Relaxed structures: P63/mmc AuSn(10-10) on Pnma CaZrO3(010)

4 cells of AuSn(10-10) on 3 of CaZrO3(010), with [0001] along [001]; the film is strained by −0.2% and −0.2% in the plane and +0.4% along its normal. The learned potential PET-MAD placed the film on the substrate, for up to three pairs of terminations. DFT then relaxed up to 6 Å on each side of the interface, with the rest of the substrate held and the rest of the film rigid, and the same atoms of each slab alone.

The interface (32 Au, 30 Ca, 90 O, 32 Sn and 30 Zr atoms), relaxed in r2SCAN+rVV10:
214
Lattice="5.572 0 0 0 17.2966 0 0 0 48" pbc="T T F"
O 3.847 1.101 7.036
O 4.512 3.982 7.034
O 3.847 6.866 7.036
O 4.512 9.748 7.034
O 3.847 12.632 7.036
O 4.512 15.514 7.034
Zr 5.446 0.007 7.46
Zr 2.91 2.891 7.46
Zr 5.446 5.772 7.46
Zr 2.91 8.656 7.46
Zr 5.446 11.538 7.46
Zr 2.91 14.422 7.46
O 1.19 1.575 7.815
O 1.596 4.459 7.815
O 1.19 7.341 7.815
O 1.596 10.224 7.815
O 1.19 13.107 7.815
O 1.596 15.99 7.815
Ca 2.647 0.253 9.255
Ca 0.138 3.136 9.256
Ca 2.647 6.018 9.255
Ca 0.138 8.901 9.256
Ca 2.647 11.784 9.255
Ca 0.138 14.667 9.256
O 3.409 2.646 9.372
O 4.949 5.529 9.372
O 3.409 8.411 9.372
O 4.949 11.294 9.372
O 3.409 14.177 9.372
O 4.949 17.06 9.372
O 1.104 1.714 10.895
O 1.682 4.597 10.895
O 1.104 7.48 10.895
O 1.682 10.362 10.895
O 1.104 13.245 10.895
O 1.682 16.128 10.895
Zr 2.782 2.864 11.379
Zr 0.004 5.747 11.38
Zr 2.782 8.63 11.379
Zr 0.004 11.513 11.38
Zr 2.782 14.395 11.379
Zr 0.004 17.278 11.38
O 3.882 1.151 11.823
O 4.475 4.034 11.823
O 3.882 6.916 11.823
O 4.475 9.799 11.823
O 3.882 12.682 11.823
O 4.475 15.565 11.823
O 0.597 0.239 13.369
Ca 5.497 2.581 13.369
O 2.189 3.122 13.369
Ca 2.861 5.464 13.369
O 0.597 6.004 13.369
Ca 5.497 8.346 13.369
O 2.189 8.887 13.369
Ca 2.861 11.229 13.369
O 0.597 11.77 13.369
Ca 5.497 14.112 13.369
O 2.189 14.653 13.369
Ca 2.861 16.995 13.369
O 3.882 1.151 14.914
O 4.475 4.034 14.914
O 3.882 6.916 14.914
O 4.475 9.799 14.914
O 3.882 12.682 14.914
O 4.475 15.565 14.914
Zr 0 0 15.368
Zr 2.786 2.883 15.368
Zr 0 5.766 15.368
Zr 2.786 8.648 15.368
Zr 0 11.531 15.368
Zr 2.786 14.414 15.368
O 1.096 1.732 15.822
O 1.69 4.615 15.822
O 1.096 7.497 15.822
O 1.69 10.38 15.822
O 1.096 13.263 15.822
O 1.69 16.146 15.822
Ca 2.711 0.302 17.368
O 3.383 2.644 17.368
Ca 0.075 3.185 17.368
O 4.975 5.527 17.368
Ca 2.711 6.067 17.368
O 3.383 8.409 17.368
Ca 0.075 8.95 17.368
O 4.975 11.292 17.368
Ca 2.711 11.833 17.368
O 3.383 14.175 17.368
Ca 0.075 14.716 17.368
O 4.975 17.058 17.368
O 1.096 1.732 18.913
O 1.69 4.615 18.913
O 1.096 7.497 18.913
O 1.69 10.38 18.913
O 1.096 13.263 18.913
O 1.69 16.146 18.913
Zr 0 0 19.368
Zr 2.786 2.883 19.368
Zr 0 5.766 19.368
Zr 2.786 8.648 19.368
Zr 0 11.531 19.368
Zr 2.786 14.414 19.368
O 3.882 1.151 19.822
O 4.475 4.034 19.822
O 3.882 6.916 19.822
O 4.475 9.799 19.822
O 3.882 12.682 19.822
O 4.475 15.565 19.822
O 0.626 0.269 21.34
Ca 5.504 2.581 21.346
Ca 2.848 5.455 21.326
Ca 5.499 8.35 21.345
O 2.159 8.917 21.34
Ca 2.853 11.23 21.346
Ca 5.509 14.104 21.326
Ca 2.859 16.999 21.345
O 2.201 3.12 21.39
O 0.603 5.988 21.362
O 0.584 11.769 21.39
O 2.182 14.636 21.361
O 3.866 1.127 22.894
O 4.496 3.992 22.949
O 3.837 6.863 22.876
O 4.491 9.775 22.894
O 4.519 15.512 22.875
O 3.859 12.639 22.951
Zr 5.536 5.775 23.34
Zr 2.819 14.424 23.34
Zr 0.013 0.04 23.392
Zr 2.803 2.868 23.404
Zr 2.772 8.688 23.392
Zr 5.553 11.517 23.404
O 1.061 7.48 23.8
O 1.723 16.128 23.8
O 1.119 1.737 23.906
O 1.651 4.567 23.883
O 1.665 10.385 23.904
O 1.132 13.216 23.883
Ca 2.708 6.173 25.149
O 3.359 8.324 25.234
Ca 0.076 14.821 25.152
O 4.997 16.971 25.234
Ca 2.871 0.234 25.259
Ca 0.082 3.28 25.314
O 4.947 5.564 25.34
Ca 5.485 8.882 25.26
Ca 2.703 11.928 25.311
O 3.408 14.212 25.34
O 3.478 2.523 25.387
O 4.879 11.171 25.388
Sn 4.899 6.053 27.457
Sn 3.447 14.702 27.456
Sn 3.343 2.5 27.602
Sn 5.004 11.146 27.605
Au 2.382 5.002 27.866
Au 0.388 13.65 27.872
Au 0.025 8.538 28.36
Au 2.747 17.188 28.357
Au 0.045 3.679 28.636
Au 2.726 12.327 28.632
Au 2.792 7.763 28.722
Au 5.551 16.413 28.721
Sn 0.988 1.451 29.886
Sn 1.783 10.099 29.886
Sn 1.175 5.991 30.14
Sn 1.599 14.644 30.14
Sn 4.316 8.058 31.036
Sn 4.026 16.707 31.035
Sn 4.045 3.779 31.062
Sn 4.294 12.428 31.062
Au 2.683 1.584 32.234
Au 0.085 10.234 32.232
Au 2.78 5.997 32.384
Au 5.56 14.646 32.38
Au 5.464 1.595 32.476
Au 2.876 10.242 32.477
Au 5.517 5.802 32.569
Au 2.823 14.45 32.571
Sn 1.384 3.735 33.68
Sn 1.384 8.059 33.68
Sn 1.384 12.383 33.68
Sn 1.384 16.708 33.68
Sn 4.171 1.571 34.924
Sn 4.171 5.895 34.924
Sn 4.171 10.219 34.924
Sn 4.171 14.543 34.924
Au 2.78 3.735 36.185
Au 5.566 3.734 36.185
Au 2.78 8.059 36.185
Au 5.566 8.058 36.185
Au 2.78 12.383 36.185
Au 5.566 12.383 36.185
Au 2.78 16.707 36.185
Au 5.566 16.707 36.185
Sn 1.385 1.573 37.358
Sn 1.385 5.898 37.358
Sn 1.385 10.222 37.358
Sn 1.385 14.546 37.358
Sn 4.175 3.739 38.729
Sn 4.175 8.063 38.729
Sn 4.175 12.388 38.729
Sn 4.175 16.712 38.729
Au 2.786 1.579 39.849
Au 2.786 5.903 39.849
Au 2.786 10.227 39.849
Au 2.786 14.551 39.849
Au 5.556 1.577 39.853
Au 5.556 5.901 39.853
Au 5.556 10.225 39.853
Au 5.556 14.549 39.853
Sn 1.386 3.741 41.009
Sn 1.386 8.065 41.009
Sn 1.386 12.389 41.009
Sn 1.386 16.713 41.009

The strained slab of P63/mmc AuSn(10-10) alone (32 Au and 32 Sn atoms), relaxed in r2SCAN+rVV10:
64
Lattice="5.572 0 0 0 17.2966 0 0 0 26.88" pbc="T T F"
Sn 4.164 1.626 6.731
Sn 4.164 5.95 6.731
Sn 4.164 10.275 6.731
Sn 4.165 14.599 6.731
Au 2.763 3.787 7.911
Au 5.564 3.789 7.913
Au 2.763 8.112 7.91
Au 5.564 8.112 7.914
Au 2.763 12.437 7.911
Au 5.564 12.436 7.913
Au 2.763 16.759 7.91
Au 5.564 16.761 7.914
Sn 1.378 1.625 9.028
Sn 1.379 5.949 9.028
Sn 1.378 10.274 9.028
Sn 1.377 14.598 9.028
Sn 4.163 3.779 10.364
Sn 4.162 8.103 10.364
Sn 4.162 12.427 10.364
Sn 4.161 16.751 10.364
Au 2.762 1.617 11.573
Au 5.564 1.616 11.573
Au 2.762 5.94 11.573
Au 5.564 5.941 11.572
Au 2.762 10.264 11.573
Au 5.564 10.266 11.572
Au 2.761 14.589 11.573
Au 5.563 14.589 11.573
Sn 1.376 3.778 12.807
Sn 1.376 8.102 12.807
Sn 1.376 12.426 12.807
Sn 1.376 16.75 12.807
Sn 4.162 1.613 14.051
Sn 4.162 5.938 14.051
Sn 4.162 10.262 14.051
Sn 4.162 14.586 14.051
Au 2.771 3.777 15.312
Au 5.558 3.777 15.312
Au 2.771 8.101 15.312
Au 5.558 8.101 15.312
Au 2.771 12.426 15.312
Au 5.558 12.425 15.312
Au 2.771 16.75 15.312
Au 5.558 16.75 15.312
Sn 1.377 1.616 16.485
Sn 1.377 5.94 16.485
Sn 1.377 10.264 16.485
Sn 1.377 14.589 16.485
Sn 4.166 3.782 17.856
Sn 4.166 8.106 17.856
Sn 4.166 12.43 17.856
Sn 4.166 16.755 17.856
Au 2.778 1.622 18.976
Au 5.548 1.619 18.98
Au 2.778 5.946 18.976
Au 5.548 5.944 18.98
Au 2.778 10.27 18.976
Au 5.548 10.268 18.98
Au 2.778 14.594 18.976
Au 5.548 14.592 18.98
Sn 1.377 3.784 20.136
Sn 1.377 8.108 20.136
Sn 1.377 12.432 20.136
Sn 1.377 16.756 20.136

The interface (32 Au, 30 Ca, 90 O, 32 Sn and 30 Zr atoms), relaxed in r2SCAN+rVV10:
214
Lattice="5.572 0 0 0 17.2966 0 0 0 48" pbc="T T F"
O 3.321 2.58 7.169
O 5.037 5.459 7.169
O 3.321 8.345 7.169
O 5.037 11.225 7.169
O 3.321 14.111 7.169
O 5.037 16.99 7.169
Ca 2.929 0.346 7.348
Ca 5.432 3.229 7.349
Ca 2.929 6.112 7.348
Ca 5.432 8.995 7.349
Ca 2.929 11.877 7.348
Ca 5.432 14.76 7.349
O 1.045 1.763 8.689
O 1.741 4.645 8.687
O 1.045 7.529 8.689
O 1.741 10.41 8.687
O 1.045 13.294 8.689
O 1.741 16.176 8.687
Zr 0.021 0.01 9.105
Zr 2.767 2.892 9.105
Zr 0.021 5.776 9.105
Zr 2.767 8.657 9.105
Zr 0.021 11.541 9.105
Zr 2.767 14.423 9.105
O 3.823 1.065 9.528
O 4.538 3.946 9.525
O 3.823 6.83 9.528
O 4.538 9.712 9.525
O 3.823 12.596 9.528
O 4.538 15.477 9.525
O 0.596 0.247 11.147
O 2.19 3.131 11.147
O 0.596 6.013 11.147
O 2.19 8.896 11.147
O 0.596 11.778 11.147
O 2.19 14.662 11.147
Ca 5.514 2.579 11.153
Ca 2.843 5.461 11.153
Ca 5.514 8.345 11.153
Ca 2.843 11.227 11.153
Ca 5.514 14.11 11.153
Ca 2.843 16.992 11.153
O 3.882 1.151 12.677
O 4.475 4.034 12.677
O 3.882 6.916 12.677
O 4.475 9.799 12.677
O 3.882 12.682 12.677
O 4.475 15.565 12.677
Zr 0 0 13.131
Zr 2.786 2.883 13.131
Zr 0 5.766 13.131
Zr 2.786 8.648 13.131
Zr 0 11.531 13.131
Zr 2.786 14.414 13.131
O 1.096 1.732 13.585
O 1.69 4.615 13.585
O 1.096 7.497 13.585
O 1.69 10.38 13.585
O 1.096 13.263 13.585
O 1.69 16.146 13.585
Ca 2.711 0.302 15.131
O 3.383 2.644 15.131
Ca 0.075 3.185 15.131
O 4.975 5.527 15.131
Ca 2.711 6.067 15.131
O 3.383 8.409 15.131
Ca 0.075 8.95 15.131
O 4.975 11.292 15.131
Ca 2.711 11.833 15.131
O 3.383 14.175 15.131
Ca 0.075 14.716 15.131
O 4.975 17.058 15.131
O 1.096 1.732 16.676
O 1.69 4.615 16.676
O 1.096 7.497 16.676
O 1.69 10.38 16.676
O 1.096 13.263 16.676
O 1.69 16.146 16.676
Zr 0 0 17.13
Zr 2.786 2.883 17.13
Zr 0 5.766 17.13
Zr 2.786 8.648 17.13
Zr 0 11.531 17.13
Zr 2.786 14.414 17.13
O 3.882 1.151 17.585
O 4.475 4.034 17.585
O 3.882 6.916 17.585
O 4.475 9.799 17.585
O 3.882 12.682 17.585
O 4.475 15.565 17.585
O 0.597 0.239 19.13
Ca 5.497 2.581 19.13
O 2.189 3.122 19.13
Ca 2.861 5.464 19.13
O 0.597 6.004 19.13
Ca 5.497 8.346 19.13
O 2.189 8.887 19.13
Ca 2.861 11.229 19.13
O 0.597 11.77 19.13
Ca 5.497 14.112 19.13
O 2.189 14.653 19.13
Ca 2.861 16.995 19.13
O 4.467 4.039 20.645
O 3.892 12.687 20.646
O 3.9 1.163 20.683
O 3.881 6.916 20.676
O 4.459 9.812 20.682
O 4.479 15.564 20.676
Zr 2.788 2.883 21.122
Zr 0.007 5.75 21.12
Zr 2.761 8.63 21.106
Zr 0 11.532 21.122
Zr 2.781 14.399 21.121
Zr 0.028 17.279 21.106
O 1.063 7.513 21.55
O 1.115 1.734 21.586
O 1.703 4.619 21.566
O 1.673 10.382 21.585
O 1.086 13.266 21.567
O 1.725 16.162 21.551
Ca 2.733 0.315 23.139
O 4.992 5.455 23.115
O 3.357 8.471 23.099
Ca 0.059 8.964 23.135
O 3.371 14.103 23.116
O 5.006 17.119 23.099
O 3.373 2.696 23.181
Ca 0.093 3.13 23.198
Ca 2.723 5.979 23.186
O 4.988 11.343 23.181
Ca 2.697 11.778 23.194
Ca 0.069 14.629 23.187
O 1.139 7.389 24.502
O 1.654 16.037 24.507
O 1.203 1.588 24.634
O 1.589 10.234 24.631
O 1.554 4.457 24.665
O 1.239 13.105 24.664
Zr 2.775 8.58 25.011
Zr 0.018 17.229 25.012
Zr 2.75 2.884 25.131
Zr 5.525 5.851 25.055
Zr 0.044 11.53 25.129
Zr 2.841 14.497 25.058
O 3.782 6.808 25.197
O 4.582 15.456 25.196
O 3.874 1.042 25.403
O 4.49 9.688 25.409
O 4.434 4.045 25.577
O 3.935 12.695 25.582
Sn 3.81 0.415 27.521
Sn 4.582 9.061 27.52
Sn 4.22 4.54 27.67
Sn 4.181 13.192 27.669
Au 0.266 6.688 28.062
Au 2.564 15.337 28.078
Au 2.498 2.607 28.3
Au 0.326 11.253 28.294
Au 5.46 15.582 28.544
Au 2.939 6.931 28.551
Au 5.436 2.341 28.822
Au 2.963 10.994 28.825
Sn 1.425 0.261 29.788
Sn 1.373 4.702 29.77
Sn 1.404 8.912 29.786
Sn 1.46 13.343 29.771
Sn 4.293 6.824 30.947
Sn 4.116 15.472 30.947
Sn 4.002 2.489 31.107
Sn 4.407 11.139 31.105
Au 2.778 0.278 32.314
Au 5.562 0.342 32.253
Au 5.57 4.606 32.262
Au 2.788 4.742 32.269
Au 0.058 8.926 32.314
Au 2.846 8.992 32.25
Au 2.839 13.254 32.263
Au 0.049 13.391 32.269
Sn 1.418 2.493 33.528
Sn 1.418 6.817 33.528
Sn 1.418 11.141 33.528
Sn 1.418 15.465 33.528
Sn 4.204 0.328 34.773
Sn 4.204 4.652 34.773
Sn 4.204 8.977 34.773
Sn 4.204 13.301 34.773
Au 0.028 2.492 36.034
Au 2.813 2.492 36.034
Au 0.028 6.816 36.034
Au 2.813 6.816 36.034
Au 0.028 11.14 36.034
Au 2.813 11.14 36.034
Au 0.028 15.464 36.034
Au 2.813 15.465 36.034
Sn 1.419 0.331 37.206
Sn 1.419 4.655 37.206
Sn 1.419 8.979 37.206
Sn 1.419 13.303 37.206
Sn 4.208 2.497 38.577
Sn 4.208 6.821 38.577
Sn 4.208 11.145 38.577
Sn 4.208 15.469 38.577
Au 0.018 0.334 39.702
Au 2.82 0.337 39.697
Au 0.018 4.658 39.702
Au 2.82 4.661 39.697
Au 0.018 8.982 39.702
Au 2.82 8.985 39.697
Au 0.018 13.307 39.702
Au 2.82 13.309 39.697
Sn 1.42 2.498 40.858
Sn 1.42 6.823 40.858
Sn 1.42 11.147 40.858
Sn 1.42 15.471 40.858
